Relaxed surfaces of MnNi5P (P4/mmm)

Miller indices refer to the conventional cell with roughly a = 3.6 Å, c = 6.3 Å. A slab's termination, or an adsorbate's site, needn't be the most stable one. Unless it was free, the lattice is the bulk crystal's, which may come from another functional.

A (112) slab (5 Mn, 25 Ni and 5 P atoms, net moment 25.8 μB), relaxed in r2SCAN:
35
Lattice="5.0437 0 0 0 8.0308 0 0 0 22.4479" pbc="T T F"
Ni 1.272 2.696 7.231
Ni 3.772 2.696 7.231
Mn 0 4.861 7.239
P 0 0.855 7.252
Ni 2.522 4.866 7.374
Ni 1.241 7.071 7.503
Ni 3.802 7.071 7.503
Ni 1.258 1.072 9.098
Ni 3.786 1.072 9.098
P 2.522 7.299 9.24
Ni 0 3.282 9.266
Mn 2.522 3.272 9.282
Ni 1.256 5.478 9.424
Ni 3.787 5.478 9.424
Ni 1.262 7.523 11.057
Ni 3.782 7.523 11.057
Mn 0 1.695 11.224
Ni 2.522 1.695 11.224
P 0 5.711 11.224
Ni 1.262 3.898 11.391
Ni 3.782 3.898 11.391
Ni 1.256 5.944 13.024
Ni 3.787 5.944 13.024
Ni 0 0.109 13.182
Mn 2.522 0.119 13.166
P 2.522 4.122 13.208
Ni 1.258 2.318 13.35
Ni 3.786 2.318 13.35
Ni 1.241 4.351 14.945
Ni 3.802 4.351 14.945
Ni 2.522 6.556 15.074
Ni 1.272 0.695 15.217
Ni 3.772 0.695 15.217
P 0 2.535 15.196
Mn 0 6.56 15.209

A (112) slab with O added as an adsorbate (10 Mn, 50 Ni, 1 O and 10 P atoms, net moment 49.9 μB), relaxed in r2SCAN with the first 38 atoms held:
71
Lattice="5.0437 8.0308 0 -5.0437 8.0308 0 0 0 22.4479" pbc="T T F"
P 0 0.855 6.002
Ni -1.272 2.696 5.981
Ni 1.272 2.696 5.981
Mn 0 4.861 5.989
P 0 8.886 6.002
Ni -1.272 10.727 5.981
Ni 1.272 10.727 5.981
Mn 0 12.892 5.989
Ni -2.522 4.866 6.124
Ni 2.522 4.866 6.124
Ni -3.802 7.071 6.253
Ni -1.241 7.071 6.253
Ni 1.241 7.071 6.253
Ni 3.802 7.071 6.253
Ni -3.786 9.103 7.848
Ni -1.258 9.103 7.848
Ni 1.258 9.103 7.848
Ni 3.786 9.103 7.848
Ni 0 3.282 8.016
P -2.522 7.299 7.99
P 2.522 7.299 7.99
Mn -2.522 11.303 8.032
Ni 0 11.312 8.016
Mn 2.522 11.303 8.032
Ni -1.256 5.478 8.174
Ni 1.256 5.478 8.174
Ni -1.256 13.509 8.174
Ni 1.256 13.509 8.174
Ni -3.782 7.523 9.807
Ni -1.262 7.523 9.807
Ni 1.262 7.523 9.807
Ni 3.782 7.523 9.807
Mn 0 1.695 9.974
P 0 5.711 9.974
Ni -2.522 9.726 9.974
Mn 0 9.726 9.974
Ni 2.522 9.726 9.974
P 0 13.741 9.974
Ni -1.259 3.895 10.149
Ni 1.264 3.902 10.14
Ni -1.258 11.929 10.137
Ni 1.264 11.931 10.138
Ni -1.256 5.942 11.77
Ni 1.265 5.948 11.791
Ni -1.244 13.982 11.784
Ni 1.253 13.971 11.784
Ni 0.009 0.108 11.941
P 2.528 4.136 11.95
Mn -2.521 8.148 11.909
Ni -0.002 8.137 11.928
Mn 2.523 8.15 11.918
P -2.52 4.12 11.952
Ni -1.261 2.302 12.125
Ni 1.264 2.328 12.094
Ni -1.262 10.348 12.094
Ni 1.259 10.349 12.09
Ni -1.24 4.359 13.692
Ni 1.249 4.355 13.69
Ni -1.216 12.36 13.672
Ni 1.262 12.374 13.701
Ni -2.512 6.552 13.821
P 0.011 2.55 13.931
Ni 2.498 6.552 13.89
P 0.003 10.566 13.934
Mn -0.008 6.564 13.958
Ni -3.729 8.748 13.956
Ni -1.278 8.731 13.964
Ni 1.238 8.747 13.967
Ni 3.807 8.763 14.038
Mn 0.059 14.566 14.007
O 3.738 7.226 15.053

A (112) slab with O added as an adsorbate (10 Mn, 50 Ni, 1 O and 10 P atoms, net moment 49.5 μB), relaxed in r2SCAN with the first 38 atoms held:
71
Lattice="5.0437 8.0308 0 -5.0437 8.0308 0 0 0 22.4479" pbc="T T F"
P 0 0.855 6.002
Ni -1.272 2.696 5.981
Ni 1.272 2.696 5.981
Mn 0 4.861 5.989
P 0 8.886 6.002
Ni -1.272 10.727 5.981
Ni 1.272 10.727 5.981
Mn 0 12.892 5.989
Ni -2.522 4.866 6.124
Ni 2.522 4.866 6.124
Ni -3.802 7.071 6.253
Ni -1.241 7.071 6.253
Ni 1.241 7.071 6.253
Ni 3.802 7.071 6.253
Ni -3.786 9.103 7.848
Ni -1.258 9.103 7.848
Ni 1.258 9.103 7.848
Ni 3.786 9.103 7.848
Ni 0 3.282 8.016
P -2.522 7.299 7.99
P 2.522 7.299 7.99
Mn -2.522 11.303 8.032
Ni 0 11.312 8.016
Mn 2.522 11.303 8.032
Ni -1.256 5.478 8.174
Ni 1.256 5.478 8.174
Ni -1.256 13.509 8.174
Ni 1.256 13.509 8.174
Ni -3.782 7.523 9.807
Ni -1.262 7.523 9.807
Ni 1.262 7.523 9.807
Ni 3.782 7.523 9.807
Mn 0 1.695 9.974
P 0 5.711 9.974
Ni -2.522 9.726 9.974
Mn 0 9.726 9.974
Ni 2.522 9.726 9.974
P 0 13.741 9.974
Ni -1.257 3.896 10.14
Ni 1.266 3.9 10.143
Ni -1.265 11.932 10.146
Ni 1.257 11.925 10.136
Ni -1.255 5.944 11.779
Ni 1.252 5.926 11.768
Ni -1.252 13.986 11.783
Ni 1.26 13.97 11.769
Ni 0.013 0.117 11.926
P -2.524 4.12 11.94
Ni -0.006 8.126 11.937
Mn 2.52 8.132 11.913
Mn -2.524 8.155 11.915
P 2.526 4.135 11.975
Ni -1.273 2.304 12.095
Ni 1.254 2.362 12.138
Ni -1.258 10.349 12.093
Ni 1.259 10.339 12.088
Ni -1.252 4.324 13.671
Ni -1.186 12.355 13.671
Ni 1.269 12.369 13.695
Ni 1.248 4.283 13.81
Ni -2.517 6.563 13.816
P -0.041 2.475 13.943
Ni 2.542 6.505 13.892
P 0.017 10.552 13.938
Mn -0.05 6.578 14.004
Ni -3.766 8.711 13.979
Ni -1.286 8.732 13.968
Ni 1.274 8.742 13.955
Ni 3.761 8.682 13.954
Mn 0.022 14.58 13.958
O 1.287 5.733 14.966
